Relaxed structures: Fm-3m SnTe(100) on Pnma Sr3GeO(010)

5 cells of SnTe(100) on 2 of Sr3GeO(010), with [031] along [10-1]; the film is strained by +0.6% and +0.4% in the plane and +0.1% along its normal. The learned potential PET-MAD placed the film on the substrate, for up to three pairs of terminations. DFT then relaxed up to 6 Å on each side of the interface, with the rest of the substrate held and the rest of the film rigid, and the same atoms of each slab alone.

The interface (20 Ge, 20 O, 35 Sn, 60 Sr and 35 Te atoms), relaxed in r2SCAN+rVV10:
170
Lattice="7.1166 7.1282 0 -7.1166 7.1282 0 0 0 60.48" pbc="T T F"
O -3.478 3.915 6.953
O 3.639 3.915 6.953
Sr -1.606 5 7.151
Sr -5.075 5.384 7.194
Sr 2.041 5.384 7.194
Sr -1.606 12.128 7.151
Sr -3.649 9.92 8.981
Sr 3.467 9.92 8.981
Sr -0.098 0.613 9.256
Ge 0.242 3.669 9.307
Ge -3.261 6.902 9.267
Ge 3.856 6.902 9.267
Sr -0.098 7.742 9.256
Ge 0.242 10.797 9.307
Sr -1.58 5.107 11.403
Sr -5.11 5.509 11.389
Sr 2.006 5.509 11.389
Sr -1.58 12.235 11.403
O 0.027 0.052 11.725
O 0.027 7.18 11.725
O -3.538 10.638 11.796
O 3.579 10.637 11.796
Sr 1.606 1.997 12.087
Sr -1.987 8.707 12.082
Sr 5.129 8.707 12.082
Sr 1.606 9.125 12.087
Ge -0.117 3.537 14.281
Sr -3.513 3.969 14.281
Sr 3.603 3.969 14.281
Sr 0.045 6.723 14.281
Ge -3.675 7.155 14.281
Ge 3.441 7.155 14.281
Ge -0.117 10.665 14.281
Sr 0.045 13.851 14.281
Sr 1.608 1.954 16.503
Sr -1.95 8.738 16.503
Sr 5.166 8.738 16.503
Sr 1.608 9.082 16.503
O 0 0 16.798
O -3.558 3.564 16.798
O 3.558 3.564 16.798
O 0 7.128 16.798
Sr -1.608 5.174 17.092
Sr -5.166 5.518 17.092
Sr 1.95 5.518 17.092
Sr -1.608 12.302 17.092
Sr -0.045 0.405 19.315
Ge 0.117 3.591 19.315
Ge -3.441 7.101 19.315
Ge 3.675 7.101 19.315
Sr -0.045 7.533 19.315
Sr -3.603 10.287 19.315
Sr 3.513 10.287 19.315
Ge 0.117 10.719 19.315
Sr -1.608 5.174 21.538
Sr -5.166 5.518 21.538
Sr 1.95 5.518 21.538
Sr -1.608 12.302 21.538
O 0 0 21.832
O -3.558 3.564 21.832
O 3.558 3.564 21.832
O 0 7.128 21.832
Sr 1.608 1.954 22.127
Sr -1.95 8.738 22.127
Sr 5.166 8.738 22.127
Sr 1.608 9.082 22.127
Ge -0.117 3.537 24.349
Sr -3.513 3.969 24.349
Sr 3.603 3.969 24.349
Sr 0.045 6.723 24.349
Ge -3.675 7.155 24.349
Ge 3.441 7.155 24.349
Ge -0.117 10.665 24.349
Sr 0.045 13.851 24.349
Sr 1.73 1.832 26.632
Sr -1.835 8.836 26.621
Sr 5.252 8.845 26.641
Sr 1.714 8.941 26.635
O 3.56 3.571 26.822
O 3.539 10.682 26.841
O -0.02 7.09 26.891
O 7.101 7.119 26.901
Sr -5.29 5.376 27.123
Sr 1.83 5.394 27.116
Sr -1.73 12.392 27.1
Sr -1.736 5.236 27.153
Ge -3.515 7.214 28.959
Ge 0.068 10.59 29.024
Ge 0.136 3.524 29.103
Ge 3.638 7.099 29.067
Sr -0.104 0.344 29.451
Sr -0.127 7.401 29.545
Sr -3.589 10.331 29.477
Sr 3.327 10.218 29.584
O -3.317 3.899 31.761
Sr -4.012 6.262 31.796
O -3.068 10.968 31.768
Sr 2.891 5.948 31.868
Sr -0.694 11.191 31.933
Sr -0.933 3.878 31.978
Sn -3.744 9.409 32.957
Sn 2.611 10.643 33.442
Sn 0.036 6.772 33.855
Te 0.436 13.699 34.18
Te 1.661 4.048 34.498
Te 3.276 8.033 34.487
Te -1.268 9.4 34.599
Sn -0.954 1.975 34.706
Te -2.479 5.381 34.67
Sn 4.846 5.232 34.809
Te -0.964 2.272 37.6
Sn 1.849 3.72 37.698
Sn -2.457 5.198 37.695
Te 4.749 5.18 37.677
Sn -6.507 6.531 37.734
Te 0.424 6.577 37.697
Te -3.817 8.029 37.733
Sn 3.134 8.024 37.725
Sn -0.958 9.345 37.736
Te 1.879 10.854 37.651
Sn -0.98 2.315 40.861
Te 1.867 3.74 40.861
Te -2.403 5.166 40.861
Sn 4.713 5.166 40.861
Sn 0.443 6.592 40.861
Sn -3.827 8.017 40.861
Te 3.29 8.017 40.861
Te -0.98 9.443 40.861
Sn 1.867 10.869 40.861
Te 0.443 13.72 40.861
Te -0.98 2.315 44.034
Sn 1.867 3.74 44.034
Sn -2.403 5.166 44.034
Te 4.713 5.166 44.034
Te 0.443 6.592 44.034
Te -3.827 8.017 44.034
Sn 3.29 8.017 44.034
Sn -0.98 9.443 44.034
Te 1.867 10.869 44.034
Sn 0.443 13.72 44.034
Sn -0.98 2.315 47.207
Te 1.867 3.74 47.207
Te -2.403 5.166 47.207
Sn 4.713 5.166 47.207
Sn 0.443 6.592 47.207
Sn -3.827 8.017 47.207
Te 3.29 8.017 47.207
Te -0.98 9.443 47.207
Sn 1.867 10.869 47.207
Te 0.443 13.72 47.207
Te -0.995 2.299 50.441
Te 4.698 5.15 50.441
Te 0.428 6.575 50.441
Te -3.842 8.001 50.441
Te 1.852 10.852 50.441
Sn 1.862 3.738 50.508
Sn -2.408 5.164 50.508
Sn 3.285 8.015 50.508
Sn -0.985 9.44 50.508
Sn 0.438 13.717 50.508
Sn -0.977 2.334 53.422
Sn 4.717 5.185 53.422
Sn 0.447 6.611 53.422
Sn -3.823 8.036 53.422
Sn 1.87 10.887 53.422
Te 1.856 3.722 53.523
Te -2.414 5.148 53.523
Te 3.279 7.999 53.523
Te -0.991 9.425 53.523
Te 0.432 13.702 53.523

The strained slab of Fm-3m SnTe(100) alone (35 Sn and 35 Te atoms), relaxed in r2SCAN+rVV10:
70
Lattice="7.1166 7.1282 0 -7.1166 7.1282 0 0 0 32" pbc="T T F"
Te 1.877 3.616 6.516
Te -2.394 5.034 6.511
Te 3.296 7.893 6.516
Te -0.976 9.318 6.517
Te 0.451 13.592 6.511
Sn -0.919 2.368 6.607
Sn 4.773 5.22 6.607
Sn 0.501 6.643 6.609
Sn -3.769 8.063 6.608
Sn 1.926 10.918 6.61
Sn 1.899 3.686 9.542
Sn -2.371 5.112 9.542
Sn 3.319 7.97 9.545
Sn -0.953 9.4 9.541
Sn 0.477 13.67 9.541
Te -0.962 2.209 9.596
Te 4.727 5.064 9.597
Te 0.456 6.49 9.597
Te -3.804 7.908 9.599
Te 1.882 10.767 9.595
Sn -0.943 2.273 12.827
Te 1.903 3.699 12.827
Te -2.366 5.125 12.827
Sn 4.75 5.125 12.827
Sn 0.48 6.55 12.827
Sn -3.79 7.976 12.827
Te 3.327 7.976 12.827
Te -0.943 9.401 12.827
Sn 1.903 10.827 12.827
Te 0.48 13.678 12.827
Te -0.943 2.273 16
Sn 1.903 3.699 16
Sn -2.366 5.125 16
Te 4.75 5.125 16
Te 0.48 6.55 16
Te -3.79 7.976 16
Sn 3.327 7.976 16
Sn -0.943 9.401 16
Te 1.903 10.827 16
Sn 0.48 13.678 16
Sn -0.943 2.273 19.173
Te 1.903 3.699 19.173
Te -2.366 5.125 19.173
Sn 4.75 5.125 19.173
Sn 0.48 6.55 19.173
Sn -3.79 7.976 19.173
Te 3.327 7.976 19.173
Te -0.943 9.401 19.173
Sn 1.903 10.827 19.173
Te 0.48 13.678 19.173
Te -0.958 2.257 22.407
Te 4.735 5.108 22.407
Te 0.465 6.534 22.407
Te -3.805 7.96 22.407
Te 1.888 10.811 22.407
Sn 1.899 3.696 22.474
Sn -2.371 5.122 22.474
Sn 3.322 7.973 22.474
Sn -0.948 9.399 22.474
Sn 0.475 13.676 22.474
Sn -0.94 2.292 25.388
Sn 4.753 5.143 25.388
Sn 0.483 6.569 25.388
Sn -3.786 7.995 25.388
Sn 1.907 10.846 25.388
Te 1.892 3.681 25.489
Te -2.377 5.107 25.489
Te 3.316 7.958 25.489
Te -0.954 9.383 25.489
Te 0.469 13.66 25.489
